Relaxed structures: Sc2GeN

One point defect at a time was put into Sc2GeN: Ge-on-N antisite; Sc vacancy; Ge vacancy. The perfect cell has 28 atoms. Its lattice was held, and the atoms relaxed.

Sc2GeN (R-3m), relaxed in r2SCAN (VASP):
{"group": "R-3m", "cell": {"a": 3.255, "c": 20.145}, "sites": [["Ge", "3a", 0, 0, 0], ["N", "3b", 0, 0, 0.5], ["Sc", "6c", 0, 0, 0.2274]]}

Sc2GeN (R-3m), relaxed in PBEsol (Quantum ESPRESSO):
{"group": "R-3m", "cell": {"a": 3.203, "c": 20.209}, "sites": [["Ge", "3a", 0, 0, 0], ["N", "3b", 0, 0, 0.5], ["Sc", "6c", 0, 0, 0.2264]]}

A neutral Ge-on-N antisite in Sc2GeN (R-3m), 28-atom cell, relaxed in r2SCAN (VASP):
{"group": "R-3", "cell": {"a": 8.612, "c": 20.145}, "sites": [["Ge", "3a", 0, 0, 0], ["Ge", "3b", 0, 0, 0.5], ["Ge", "18f", 0.0663, 0.8463, 0.6677], ["N", "18f", 0.0396, 0.808, 0.1645], ["Sc", "6c", 0, 0, 0.2221], ["Sc", "18f", 0.0383, 0.8018, 0.8959], ["Sc", "18f", 0.0586, 0.7908, 0.4341]]}

A neutral Ge-on-N antisite in Sc2GeN (R-3m), 28-atom cell, relaxed in PBEsol (Quantum ESPRESSO):
{"group": "R-3", "cell": {"a": 8.475, "c": 20.209}, "sites": [["Ge", "3a", 0, 0, 0], ["Ge", "3b", 0, 0, 0.5], ["Ge", "18f", 0.0706, 0.2343, 0.1671], ["N", "18f", 0.0402, 0.2322, 0.6658], ["Sc", "6c", 0, 0, 0.2752], ["Sc", "18f", 0.0385, 0.2353, 0.3929], ["Sc", "18f", 0.0587, 0.2672, 0.934]]}

A neutral Sc vacancy in Sc2GeN (R-3m), 28-atom cell, relaxed in r2SCAN (VASP):
{"group": "R3", "cell": {"a": 8.612, "c": 20.145}, "sites": [["Ge", "3a", 0, 0, 0.4285], ["Ge", "9b", 0.0534, 0.7973, 0.0963], ["Ge", "9b", 0.1695, 0.4369, 0.4264], ["N", "3a", 0, 0, 0.9322], ["N", "9b", 0.0507, 0.7934, 0.5911], ["N", "9b", 0.1367, 0.4286, 0.9287], ["Sc", "3a", 0, 0, 0.196], ["Sc", "9b", 0.0469, 0.8079, 0.3206], ["Sc", "9b", 0.056, 0.8187, 0.8682], ["Sc", "9b", 0.1453, 0.4197, 0.6591], ["Sc", "9b", 0.1485, 0.4372, 0.2057]]}

A neutral Sc vacancy in Sc2GeN (R-3m), 28-atom cell, relaxed in PBEsol (Quantum ESPRESSO):
{"group": "R3", "cell": {"a": 8.475, "c": 20.209}, "sites": [["Ge", "3a", 0, 0, 0.2853], ["Ge", "9b", 0.0603, 0.2375, 0.9539], ["Ge", "9b", 0.1366, 0.7199, 0.2848], ["N", "3a", 0, 0, 0.7834], ["N", "9b", 0.0424, 0.2383, 0.4519], ["N", "9b", 0.1281, 0.7171, 0.7897], ["Sc", "3a", 0, 0, 0.5143], ["Sc", "9b", 0.0459, 0.2302, 0.1744], ["Sc", "9b", 0.0572, 0.2447, 0.7245], ["Sc", "9b", 0.1402, 0.713, 0.0605], ["Sc", "9b", 0.1505, 0.7215, 0.5128]]}

A neutral Ge vacancy in Sc2GeN (R-3m), 28-atom cell, relaxed in r2SCAN (VASP):
{"group": "R-3", "cell": {"a": 8.612, "c": 20.145}, "sites": [["Ge", "18f", 0.0576, 0.7983, 0.6664], ["N", "3b", 0, 0, 0.5], ["N", "18f", 0.047, 0.8077, 0.1678], ["Sc", "6c", 0, 0, 0.2306], ["Sc", "18f", 0.0467, 0.8081, 0.8918], ["Sc", "18f", 0.0473, 0.8107, 0.4382]]}

A neutral Ge vacancy in Sc2GeN (R-3m), 28-atom cell, relaxed in PBEsol (Quantum ESPRESSO):
{"group": "R-3", "cell": {"a": 8.475, "c": 20.209}, "sites": [["Ge", "18f", 0.056, 0.2544, 0.6666], ["N", "3b", 0, 0, 0.5], ["N", "18f", 0.0469, 0.2387, 0.1672], ["Sc", "6c", 0, 0, 0.2282], ["Sc", "18f", 0.0469, 0.2395, 0.8918], ["Sc", "18f", 0.047, 0.237, 0.4395]]}
